Relaxed surfaces of Zr3C2Tl2 (R-3m)

Miller indices refer to the conventional cell with roughly a = 3.4 Å, c = 39.6 Å. A slab's termination, or an adsorbate's site, needn't be the most stable one. Unless it was free, the lattice is the bulk crystal's, which may come from another functional.

A (0001) slab (2 C, 2 Tl and 3 Zr atoms), relaxed in r2SCAN:
7
Lattice="3.3927 0 0 -1.6964 2.9382 0 0 0 25.1903" pbc="T T F"
Tl 0 0 7.48
Zr 0 1.959 10.047
C 1.696 0.979 11.186
Zr 0 0 12.595
C 0 1.959 14.004
Zr 1.696 0.979 15.143
Tl 0 0 17.71
